Relaxed structures: P63/mmc Ru(0001) on I4/mcm TiSb2(112)

8 cells of Ru(0001) on 1 of TiSb2(112), with [11-20] along [11-1]; the film is strained by +2.6% and +1.0% in the plane and −0.7% along its normal. The learned potential PET-MAD placed the film on the substrate, for up to three pairs of terminations. DFT then relaxed up to 6 Å on each side of the interface, with the rest of the substrate held and the rest of the film rigid, and the same atoms of each slab alone.

The interface (Ru48Sb20Ti10), relaxed in r2SCAN+rVV10:
78
Lattice="5.5371 0 0 0 9.4434 0 0 0 38.4" pbc="T T F"
Sb 3.29 2.363 7.515
Sb 1.455 5.618 8.155
Sb 1.446 8.542 8.152
Ti 4.294 4.76 8.429
Ti 4.29 9.406 8.43
Sb 0.391 2.358 8.878
Sb 4.293 7.084 9.999
Ti 0.256 0.022 10.768
Sb 3.008 0.921 10.768
Sb 3.004 3.798 10.76
Ti 0.252 4.703 10.77
Sb 1.796 7.083 11.473
Sb 0.228 2.362 12.473
Ti 1.76 0 13.226
Ti 1.76 4.722 13.226
Sb 4.529 5.648 13.226
Sb 4.529 8.517 13.226
Sb 3.285 2.368 13.986
Sb 1.717 7.086 14.948
Sb 0.434 0.903 15.579
Sb 0.449 3.832 15.618
Ti 3.242 0.001 15.71
Ti 3.26 4.749 15.724
Sb 4.833 7.087 16.546
Sb 3.361 2.394 17.551
Ti 4.855 9.424 18.148
Ti 4.863 4.778 18.205
Sb 2.11 5.623 18.27
Sb 2.123 8.663 18.273
Sb 0.7 2.338 18.396
Ru 0.711 0.2 20.38
Ru 4.872 7.219 20.417
Ru 3.502 0.157 20.453
Ru 2.206 2.528 20.507
Ru 4.757 2.552 20.499
Ru 0.714 4.894 20.451
Ru 3.492 4.917 20.475
Ru 2.101 7.206 20.49
Ru 0.715 1.75 22.501
Ru 2.111 4.104 22.547
Ru 4.872 4.105 22.542
Ru 0.681 6.47 22.508
Ru 3.524 6.479 22.51
Ru 2.1 8.824 22.538
Ru 4.886 8.818 22.485
Ru 3.487 1.71 22.562
Ru 3.496 0.142 24.624
Ru 0.716 0.162 24.61
Ru 2.104 2.518 24.636
Ru 4.873 2.508 24.627
Ru 0.723 4.885 24.628
Ru 3.489 4.889 24.623
Ru 2.102 7.234 24.617
Ru 4.878 7.247 24.641
Ru 0.721 1.751 26.743
Ru 3.49 1.751 26.743
Ru 2.106 4.112 26.743
Ru 4.874 4.112 26.743
Ru 0.721 6.473 26.743
Ru 3.49 6.473 26.743
Ru 2.106 8.834 26.743
Ru 4.874 8.834 26.743
Ru 0.721 0.169 28.876
Ru 3.489 0.169 28.876
Ru 2.105 2.53 28.876
Ru 4.874 2.53 28.876
Ru 0.721 4.891 28.876
Ru 3.489 4.891 28.876
Ru 2.105 7.252 28.876
Ru 4.874 7.252 28.876
Ru 0.721 1.754 30.909
Ru 3.49 1.754 30.909
Ru 2.106 4.114 30.909
Ru 4.874 4.114 30.909
Ru 0.721 6.475 30.909
Ru 3.49 6.475 30.909
Ru 2.106 8.836 30.909
Ru 4.874 8.836 30.909

The strained slab of P63/mmc Ru(0001) alone (Ru48), relaxed in r2SCAN+rVV10:
48
Lattice="5.5371 0 0 0 9.4434 0 0 0 24" pbc="T T F"
Ru 0.739 0.194 6.808
Ru 3.507 0.194 6.808
Ru 2.123 2.555 6.808
Ru 4.892 2.555 6.808
Ru 0.739 4.916 6.808
Ru 3.507 4.916 6.808
Ru 2.123 7.277 6.808
Ru 4.892 7.277 6.808
Ru 0.739 1.778 8.823
Ru 3.508 1.778 8.823
Ru 2.123 4.139 8.823
Ru 4.892 4.139 8.823
Ru 0.739 6.5 8.823
Ru 3.508 6.5 8.823
Ru 2.123 8.86 8.823
Ru 4.892 8.86 8.823
Ru 0.739 0.189 10.932
Ru 3.507 0.189 10.932
Ru 2.123 2.55 10.932
Ru 4.892 2.55 10.932
Ru 0.739 4.911 10.932
Ru 3.507 4.911 10.932
Ru 2.123 7.271 10.932
Ru 4.892 7.271 10.932
Ru 0.739 1.774 13.047
Ru 3.508 1.774 13.047
Ru 2.123 4.135 13.047
Ru 4.892 4.135 13.047
Ru 0.739 6.495 13.047
Ru 3.508 6.495 13.047
Ru 2.123 8.856 13.047
Ru 4.892 8.856 13.047
Ru 0.739 0.192 15.181
Ru 3.507 0.192 15.181
Ru 2.123 2.553 15.181
Ru 4.891 2.553 15.181
Ru 0.739 4.914 15.181
Ru 3.507 4.914 15.181
Ru 2.123 7.274 15.181
Ru 4.891 7.274 15.181
Ru 0.739 1.776 17.214
Ru 3.508 1.776 17.214
Ru 2.123 4.137 17.214
Ru 4.892 4.137 17.214
Ru 0.739 6.498 17.214
Ru 3.508 6.498 17.214
Ru 2.123 8.859 17.214
Ru 4.892 8.859 17.214

The interface (Ru48Sb20Ti10), relaxed in r2SCAN+rVV10:
78
Lattice="5.5371 0 0 0 9.4434 0 0 0 38.4" pbc="T T F"
Sb 1.532 5.572 7.562
Sb 1.523 8.592 7.559
Ti 4.372 4.785 7.886
Ti 4.369 9.379 7.884
Sb 5.509 2.358 8.319
Sb 4.329 7.084 9.451
Sb 2.989 0.929 10.143
Sb 2.985 3.789 10.135
Ti 0.246 0.027 10.177
Ti 0.243 4.698 10.179
Sb 1.812 7.083 10.901
Sb 0.231 2.362 11.895
Ti 1.76 0 12.638
Ti 1.76 4.722 12.638
Sb 4.529 5.648 12.638
Sb 4.529 8.517 12.638
Sb 3.306 2.361 13.388
Sb 1.764 7.065 14.383
Sb 0.531 0.912 15.133
Ti 3.255 9.421 15.075
Ti 3.293 4.699 15.186
Sb 0.545 3.838 15.282
Sb 4.712 7.153 15.543
Sb 3.413 2.179 16.633
Ti 5.13 9.425 17.804
Sb 2.386 5.548 17.953
Sb 2.422 8.744 18.13
Sb 1.16 2.251 18.337
Ti 4.617 3.946 18.269
Sb 5.262 6.583 18.311
Ru 1.093 0.543 20.363
Ru 3.91 0.569 20.381
Ru 2.639 2.972 20.426
Ru 1.153 5.31 20.396
Ru 3.834 5.303 20.42
Ru 5.231 2.948 20.482
Ru 2.534 7.64 20.523
Ru 5.307 7.728 20.557
Ru 3.887 2.149 22.51
Ru 1.168 2.152 22.515
Ru 2.501 4.523 22.489
Ru 5.293 4.547 22.504
Ru 1.14 6.868 22.515
Ru 2.52 9.257 22.487
Ru 5.276 9.31 22.524
Ru 3.903 6.886 22.555
Ru 1.147 0.576 24.605
Ru 3.89 0.575 24.625
Ru 2.519 2.948 24.607
Ru 5.293 2.939 24.591
Ru 1.141 5.299 24.619
Ru 3.898 5.288 24.605
Ru 2.509 7.674 24.613
Ru 5.297 7.674 24.614
Ru 1.135 2.173 26.729
Ru 3.904 2.173 26.729
Ru 2.519 4.534 26.729
Ru 5.288 4.534 26.729
Ru 1.135 6.895 26.729
Ru 3.904 6.895 26.729
Ru 2.519 9.256 26.729
Ru 5.288 9.256 26.729
Ru 1.135 0.591 28.862
Ru 3.903 0.591 28.862
Ru 2.519 2.952 28.862
Ru 5.287 2.952 28.862
Ru 1.135 5.313 28.862
Ru 3.903 5.313 28.862
Ru 2.519 7.674 28.862
Ru 5.287 7.674 28.862
Ru 1.135 2.176 30.896
Ru 3.904 2.176 30.896
Ru 2.52 4.537 30.896
Ru 5.288 4.537 30.896
Ru 1.135 6.897 30.896
Ru 3.904 6.897 30.896
Ru 2.52 9.258 30.896
Ru 5.288 9.258 30.896

The interface (Ru48Sb20Ti10), relaxed in r2SCAN+rVV10:
78
Lattice="5.5371 0 0 0 9.4434 0 0 0 38.4" pbc="T T F"
Sb 1.684 4.616 6.916
Ti 4.495 4.641 7.285
Sb 0.044 2.223 7.653
Sb 4.509 7.08 8.593
Sb 2.996 0.853 9.428
Ti 0.26 0.048 9.473
Sb 3.052 3.728 9.554
Ti 0.27 4.645 9.569
Sb 1.841 7.092 10.02
Sb 0.253 2.337 11.239
Ti 1.77 4.754 11.943
Sb 4.502 8.521 11.908
Ti 1.743 9.414 11.944
Sb 4.536 5.654 11.965
Sb 3.306 2.361 12.694
Sb 1.718 7.112 13.653
Ti 3.257 0.039 14.363
Sb 0.505 0.924 14.435
Sb 0.486 3.809 14.401
Ti 3.237 4.729 14.402
Sb 4.765 7.159 15.112
Sb 3.147 2.37 16.211
Ti 4.723 4.844 16.75
Sb 1.958 5.783 16.766
Ti 4.719 0.032 16.883
Sb 1.999 8.664 16.937
Sb 0.652 2.241 18.026
Sb 4.797 7.478 18.852
Sb 3.507 3.861 19.009
Ti 0.699 4.939 19.174
Ru 0.74 2.17 20.949
Ru 0.741 6.905 21.043
Ru 4.873 9.25 21.025
Ru 3.496 2.165 21.056
Ru 3.451 6.892 21.07
Ru 2.1 9.247 21.063
Ru 2.146 4.534 21.154
Ru 4.84 4.521 21.192
Ru 0.721 0.586 23.059
Ru 3.481 0.569 23.095
Ru 2.087 2.907 23.1
Ru 4.885 2.894 23.117
Ru 2.097 7.674 23.109
Ru 4.86 7.671 23.092
Ru 0.725 5.332 23.165
Ru 3.477 5.348 23.196
Ru 0.717 2.158 25.22
Ru 3.478 2.162 25.215
Ru 2.096 4.508 25.226
Ru 4.874 4.514 25.23
Ru 0.712 6.909 25.225
Ru 3.476 6.909 25.239
Ru 2.09 9.255 25.221
Ru 4.877 9.253 25.207
Ru 0.715 0.577 27.343
Ru 3.484 0.577 27.343
Ru 2.099 2.938 27.343
Ru 4.868 2.938 27.343
Ru 0.715 5.299 27.343
Ru 3.484 5.299 27.343
Ru 2.099 7.66 27.343
Ru 4.868 7.66 27.343
Ru 0.715 2.159 29.477
Ru 3.483 2.159 29.477
Ru 2.099 4.52 29.477
Ru 4.867 4.52 29.477
Ru 0.715 6.881 29.477
Ru 3.483 6.881 29.477
Ru 2.099 9.242 29.477
Ru 4.867 9.242 29.477
Ru 0.715 0.575 31.51
Ru 3.484 0.575 31.51
Ru 2.099 2.936 31.51
Ru 4.868 2.936 31.51
Ru 0.715 5.297 31.51
Ru 3.484 5.297 31.51
Ru 2.099 7.657 31.51
Ru 4.868 7.657 31.51
